Relaxed surfaces of B5As3S3 (Cc)

Miller indices refer to the conventional cell with roughly a = 11.0 Å, b = 9.9 Å, c = 5.7 Å, beta = 100.0°. A slab's termination, or an adsorbate's site, needn't be the most stable one. Unless it was free, the lattice is the bulk crystal's, which may come from another functional.

A (010) slab (18 As, 30 B and 18 S atoms), relaxed in r2SCAN+rVV10:
66
Lattice="5.6925 0 0 1.9379 10.7878 0 0 0 27.3243" pbc="T T F"
As 2.901 10.138 6.729
As 2.785 2.021 6.935
S 6.689 7.495 6.949
S 4.598 4.636 7.056
B 2.62 8.249 7.274
B 2.722 0.05 7.456
B 4.496 2.875 7.469
B 5.812 8.093 8.531
B 3.792 5.298 8.648
As 3.858 7.384 8.586
S 5.802 10.041 8.588
S 1.928 4.695 8.685
B 1.969 10.634 8.669
As 5.742 1.958 8.773
B 2.003 2.769 8.813
S 2.844 10.071 10.22
As 4.804 4.719 10.341
B 1.058 5.382 10.282
As 6.703 7.458 10.306
B 2.909 8.193 10.301
S 2.876 2.008 10.374
B 4.732 2.681 10.459
B 1.891 2.681 11.918
S 5.722 2.005 11.985
As 1.959 4.712 11.995
As 3.862 7.469 12.043
B 3.901 5.387 12.058
B 5.769 8.169 12.062
S 5.684 10.056 12.073
B 4.832 2.767 13.533
As 2.884 1.97 13.585
S 4.789 4.699 13.637
B 4.796 10.652 13.612
B 0.981 5.258 13.712
As 6.699 7.363 13.739
S 2.912 10.093 13.687
B 2.954 8.161 13.792
As 5.739 2.075 15.281
B 1.954 2.775 15.263
S 1.869 4.662 15.251
S 3.845 7.399 15.339
As 5.774 10.105 15.329
B 2.024 10.781 15.266
B 5.706 8.075 15.407
B 2.855 8.075 16.865
As 2.888 2.064 17.018
B 4.786 2.799 17.023
S 6.691 7.402 16.95
As 2.926 10.113 16.983
B 4.873 10.776 17.043
S 4.721 4.677 17.104
B 5.818 8.163 18.511
As 3.864 7.352 18.551
S 5.743 10.089 18.639
As 5.735 1.991 18.738
S 1.987 4.647 18.737
B 3.846 5.24 18.655
B 7.607 10.691 18.676
B 1.997 2.7 18.793
B 6.537 5.443 19.869
B 2.619 8.269 19.855
B 4.498 2.855 20.05
S 2.72 10.03 20.268
S 2.874 2.101 20.375
As 6.601 7.415 20.389
As 4.778 4.744 20.595

A (110) slab (24 As, 40 B and 24 S atoms), relaxed in r2SCAN+rVV10 with the first 38 atoms held:
88
Lattice="5.6925 0 0 1.9379 14.6745 0 0 0 28.5394" pbc="T T F"
As 5.71 5.488 11.216
As 6.678 12.825 11.216
B 1.92 6.028 11.69
B 2.889 13.365 11.69
S 3.791 1.194 11.794
S 4.76 8.532 11.794
B 5.673 1.562 12.222
B 6.642 8.899 12.222
As 2.863 4.31 12.493
As 3.832 11.648 12.493
S 0.874 0.09 12.95
S 1.843 7.428 12.95
B 4.767 4.826 12.993
B 5.736 12.163 12.993
As 5.699 3.089 13.674
As 6.668 10.426 13.674
B 1.958 3.636 14.253
S 4.69 6.195 14.286
B 2.926 10.973 14.253
S 5.659 13.532 14.286
S 2.845 2.023 14.881
S 3.814 9.36 14.881
B 4.706 2.481 15.386
B 5.675 9.819 15.386
S 1.914 5.133 15.48
S 2.883 12.47 15.48
B 3.795 5.589 15.812
B 4.764 12.926 15.812
S 5.691 0.939 16.056
S 6.66 8.276 16.056
B 1.86 1.48 16.473
B 2.829 8.817 16.473
As 4.777 4.032 16.702
As 5.746 11.369 16.702
B 1.031 4.567 17.104
B 2 11.904 17.104
As 3.822 7.159 17.217
As 4.791 14.496 17.217
S 3.514 5.172 6.722
S 1.674 1.412 7.402
S 2.94 8.626 7.573
B 0.428 2.704 7.658
S 0.815 4.468 8.144
S 1.925 11.969 8.177
B 4.618 2.15 8.272
B 2.798 4.932 8.301
B 4.503 9.024 8.348
S 4.769 0.374 8.728
S 5.732 7.668 8.685
B 3.557 12.252 8.876
B 0.934 0.847 9.087
B 1.889 8.202 9.154
As 4.826 10.765 9.3
As 3.735 3.472 9.409
B 5.699 3.999 9.835
B 6.752 11.341 9.782
As 2.823 6.522 9.873
As 3.888 13.94 9.898
B 4.756 7.156 10.398
B 5.801 14.547 10.402
As 0.953 2.305 10.596
As 1.928 9.657 10.572
B 2.884 2.753 11.109
B 3.866 10.085 11.103
B 4.81 0.431 17.731
B 5.743 7.806 17.713
As 1.96 2.925 17.887
As 2.898 10.242 17.954
B 3.911 3.337 18.396
As 0.963 6.094 18.495
B 4.839 10.747 18.476
As 1.937 13.395 18.546
B 2.886 6.594 19.005
B 3.864 14.004 18.99
S 4.822 1.809 19.144
S 5.72 9.108 19.119
B 1.031 2.214 19.535
B 1.916 9.416 19.557
As 3.698 4.844 19.831
As 4.724 12.341 19.945
B 5.764 5.027 20.018
S 1.959 0.761 20.24
S 2.764 7.913 20.319
B 6.795 12.616 20.418
As 1.336 3.839 20.994
As 1.678 10.676 21.161
B 2.999 12.121 21.162
S 1.975 13.501 21.82

A (13-3) slab (42 As, 70 B and 42 S atoms), relaxed in r2SCAN+rVV10 with the first 66 atoms held:
154
Lattice="11.4616 0 0 -5.7007 16.1817 0 0 0 23.9724" pbc="T T F"
S 8.849 4.69 10.234
B 1.245 13.494 10.249
As -0.675 1.992 10.297
B 2.979 2.706 10.339
B 8.867 2.807 10.318
S 6.931 7.42 10.313
B 5.141 8.18 10.313
S -0.744 10.113 10.344
S 5.021 10.113 10.325
S 3.069 12.814 10.343
As -2.593 12.877 10.324
S -4.642 15.478 10.313
As 1.208 15.526 10.346
B -0.764 16.067 10.342
B 5.046 16.067 10.296
As 4.922 1.992 10.374
As 3.087 4.738 10.353
B 1.154 5.404 10.419
As 1.15 7.483 10.363
B -0.82 8.181 10.445
B -2.552 10.798 10.359
B -4.584 13.595 10.375
B 7.908 8.105 11.896
B 0.247 10.679 11.943
As 0.288 12.785 11.944
S -1.65 15.483 11.881
S 2.133 2.031 11.96
As 7.813 2.095 12.01
B 0.343 2.792 11.96
S 0.223 4.724 11.972
S 5.919 4.724 11.991
B 4.111 5.409 12.006
S -1.729 7.425 11.989
As 4.071 7.489 11.971
B 2.079 8.207 12.022
S 2.022 10.09 11.96
As 7.871 10.137 11.993
B 5.899 10.679 11.988
As 5.885 12.785 12.02
B 3.941 13.499 11.986
B -1.632 13.601 11.965
As 4.049 15.531 12
B 7.817 0.016 12.066
B 5.843 2.792 12.092
B 3.11 2.717 13.543
S 5.013 10.095 13.528
S 4.934 2.037 13.636
As -0.728 2.1 13.618
As 3.073 4.749 13.64
S 8.685 4.701 13.607
B 1.101 5.29 13.635
B 6.91 5.29 13.59
As 6.951 7.396 13.591
B -0.857 8.111 13.633
B 5.031 8.212 13.612
As -0.749 10.142 13.647
S 3.095 12.825 13.607
B 1.305 13.585 13.607
S -4.58 15.517 13.638
S 1.185 15.517 13.618
B 10.774 0.021 13.653
B 8.743 2.818 13.669
As 1.086 7.397 13.667
B -2.682 10.809 13.713
As -2.686 12.888 13.657
B -4.656 13.585 13.739
S -4.57 15.021 6.36
S 2.696 4.43 6.525
S -0.957 9.786 6.516
As 1.235 7.393 6.717
As -2.325 12.782 6.83
As 1.235 15.563 6.845
As 4.897 2.052 6.894
As 5.068 10.236 6.865
S -0.624 2.062 7.031
S 9.006 4.701 6.953
As 3.094 12.811 7.038
S 6.965 7.548 7.07
B 1.335 5.426 7.248
B -4.25 13.574 7.169
B 9.271 2.96 7.341
B -0.618 8.17 7.266
B -2.262 10.802 7.308
B 3.083 2.867 7.407
B 5.364 8.34 7.359
B 5.141 0.114 7.483
B 1.348 13.669 7.504
B 3.24 10.816 7.554
S 5.869 4.663 8.45
S 1.975 9.986 8.446
As 7.897 2.07 8.594
B 0.238 2.684 8.619
As 4.111 7.414 8.625
B 2.137 8.098 8.583
S 2.06 2.022 8.698
B 5.888 2.76 8.667
As 0.225 4.704 8.729
B -1.748 5.257 8.68
As -1.759 7.361 8.735
B 7.788 8.082 8.698
As -3.542 10.108 8.698
B 5.974 10.797 8.734
S 0.249 12.806 8.704
As 5.973 12.854 8.693
B -1.548 13.537 8.662
S -1.703 15.469 8.668
S 4.063 15.501 8.671
B 2.246 16.177 8.679
B 4.015 13.586 8.774
B 4.354 5.405 8.922
S 0.208 4.719 15.178
B 4.053 13.518 15.213
As 2.146 2.004 15.262
As 7.713 2.016 15.311
B 5.766 2.702 15.303
B 0.249 2.85 15.256
As 5.898 4.74 15.287
S -1.707 7.467 15.264
As 3.938 7.462 15.322
B 7.967 8.178 15.267
S 2.05 10.073 15.321
S 7.794 10.11 15.26
S 5.868 12.843 15.264
As 0.213 12.876 15.309
B -1.759 13.639 15.324
S -1.808 15.491 15.334
As 4.03 15.555 15.303
B -3.58 16.067 15.278
B 2.088 16.119 15.261
B 3.97 5.394 15.38
B 1.958 8.126 15.395
B 0.243 10.794 15.36
B 3.458 2.95 16.549
B -0.58 8.38 16.498
B 3.237 10.754 16.519
B -2.563 10.938 16.489
B -4.557 13.715 16.53
B 10.857 0.299 16.649
B 5.151 8.303 16.648
B 1.545 13.66 16.564
B 8.865 2.976 16.656
B 7.126 5.527 16.657
S 4.979 2.048 16.915
S 1.353 15.432 16.892
S 3.194 4.699 16.988
S 1.005 7.614 16.952
As -0.732 2.269 17.109
As 7.037 7.56 17.11
As 3.258 12.739 17.055
As -2.801 12.843 17.058
S 4.738 9.965 17.242
As -0.812 10.223 17.216
As -4.585 15.601 17.209
S 8.552 4.649 17.343

A (30-1) slab (42 As, 70 B and 42 S atoms), relaxed in r2SCAN+rVV10 with the first 66 atoms held:
154
Lattice="9.9481 0 0 0 18.5899 0 0 0 23.9967" pbc="T T F"
B 7.506 4.693 10.243
B 7.416 13.988 10.243
S 9.148 1.148 10.346
As 2.41 1.175 10.322
S 2.507 5.804 10.346
S 9.039 5.763 10.283
B 4.235 9.246 10.328
S 5.774 10.443 10.346
As 2.564 10.47 10.322
S 2.467 15.099 10.346
S 5.883 15.058 10.283
B 0.739 18.541 10.328
As 5.842 1.126 10.408
B 4.085 4.687 10.392
As 5.796 5.807 10.372
B 0.886 9.237 10.445
B 7.328 9.279 10.45
As 9.08 10.421 10.408
B 0.889 13.982 10.392
As 9.126 15.102 10.372
B 4.088 18.532 10.445
B 7.594 18.574 10.45
B 2.442 7.011 11.895
S 0.909 8.081 11.934
B 2.532 16.306 11.895
S 4.065 17.376 11.934
B 9.209 2.269 11.979
S 0.8 3.466 11.997
As 7.538 3.493 11.974
B 5.863 7.005 12.044
As 4.152 8.125 12.024
S 7.441 8.122 11.998
B 5.713 11.564 11.979
S 4.174 12.761 11.997
As 7.384 12.788 11.974
B 9.059 16.3 12.044
As 0.822 17.42 12.024
S 7.481 17.417 11.998
B 2.354 2.302 12.102
B 5.86 2.26 12.097
As 4.106 3.444 12.059
B 2.62 11.597 12.102
B 9.062 11.555 12.097
As 0.868 12.739 12.059
B 7.416 0.034 13.547
B 7.506 9.329 13.547
S 2.467 1.145 13.65
S 5.883 1.104 13.586
B 0.739 4.587 13.631
As 2.41 5.811 13.626
S 9.148 5.784 13.649
S 2.507 10.44 13.65
S 9.039 10.399 13.586
B 4.235 13.882 13.631
As 2.564 15.106 13.626
S 5.774 15.079 13.649
B 0.889 0.029 13.695
As 9.126 1.148 13.675
B 4.088 4.578 13.749
As 5.842 5.762 13.711
B 4.085 9.323 13.695
As 5.796 10.443 13.675
B 0.886 13.873 13.749
As 9.08 15.057 13.711
B 7.594 4.62 13.753
B 7.328 13.915 13.753
S 8.926 0.318 6.083
S 5.996 9.613 6.083
As 5.87 1.332 6.812
As 9.052 10.627 6.812
As 9.065 5.764 6.943
As 2.498 5.933 6.922
As 5.857 15.059 6.943
As 2.476 15.228 6.922
S 2.647 1.126 6.997
S 2.327 10.421 6.997
B 7.565 0.198 7.075
S 5.782 5.856 7.078
B 7.357 9.493 7.075
S 9.14 15.151 7.078
B 4.226 0.324 7.398
B 4.167 4.955 7.415
B 0.748 9.619 7.398
B 0.807 14.25 7.415
B 0.871 4.74 7.487
B 7.368 4.851 7.496
B 4.103 14.035 7.487
B 7.554 14.146 7.496
S 0.767 3.15 8.218
S 4.207 12.445 8.218
B 2.44 2.281 8.503
B 2.534 11.576 8.503
B 5.809 2.325 8.692
S 7.412 3.436 8.652
As 4.11 3.463 8.7
B 5.713 7.023 8.738
As 0.808 8.08 8.727
S 4.16 8.156 8.686
As 7.393 8.192 8.685
B 9.113 11.619 8.692
S 7.51 12.731 8.652
As 0.864 12.758 8.7
B 9.209 16.318 8.738
As 4.166 17.375 8.727
S 0.814 17.451 8.686
As 7.529 17.486 8.685
B 9.018 6.903 8.791
B 2.599 6.985 8.795
B 5.904 16.198 8.791
B 2.375 16.28 8.795
B 2.553 2.358 15.202
S 4.083 3.425 15.247
As 7.53 8.09 15.236
B 2.421 11.653 15.202
S 0.891 12.72 15.247
As 7.392 17.384 15.236
As 0.835 3.477 15.348
S 7.482 3.501 15.327
B 9.191 6.832 15.337
S 0.771 8.02 15.286
As 4.139 12.772 15.348
S 7.44 12.796 15.327
B 5.731 16.127 15.337
S 4.203 17.315 15.286
B 9.067 2.383 15.367
B 2.385 6.898 15.415
B 5.845 6.9 15.384
As 4.112 8.056 15.401
B 5.855 11.678 15.367
B 2.589 16.193 15.415
B 9.077 16.195 15.384
As 0.862 17.351 15.401
B 4.251 0.073 16.524
B 0.723 9.368 16.524
B 7.557 4.937 16.556
B 7.365 14.232 16.556
B 7.322 0.195 16.652
B 0.823 0.294 16.652
B 0.873 4.975 16.682
B 7.6 9.49 16.652
B 4.151 9.589 16.652
B 4.101 14.27 16.682
S 6.007 5.817 16.942
S 8.915 15.112 16.942
As 2.597 1.22 17.033
S 2.387 5.913 17.021
As 2.377 10.515 17.033
S 2.587 15.208 17.021
As 9.022 1.255 17.179
As 5.9 10.55 17.179
S 5.747 0.8 17.302
As 9.153 5.849 17.333
S 9.175 10.095 17.302
As 5.769 15.144 17.333
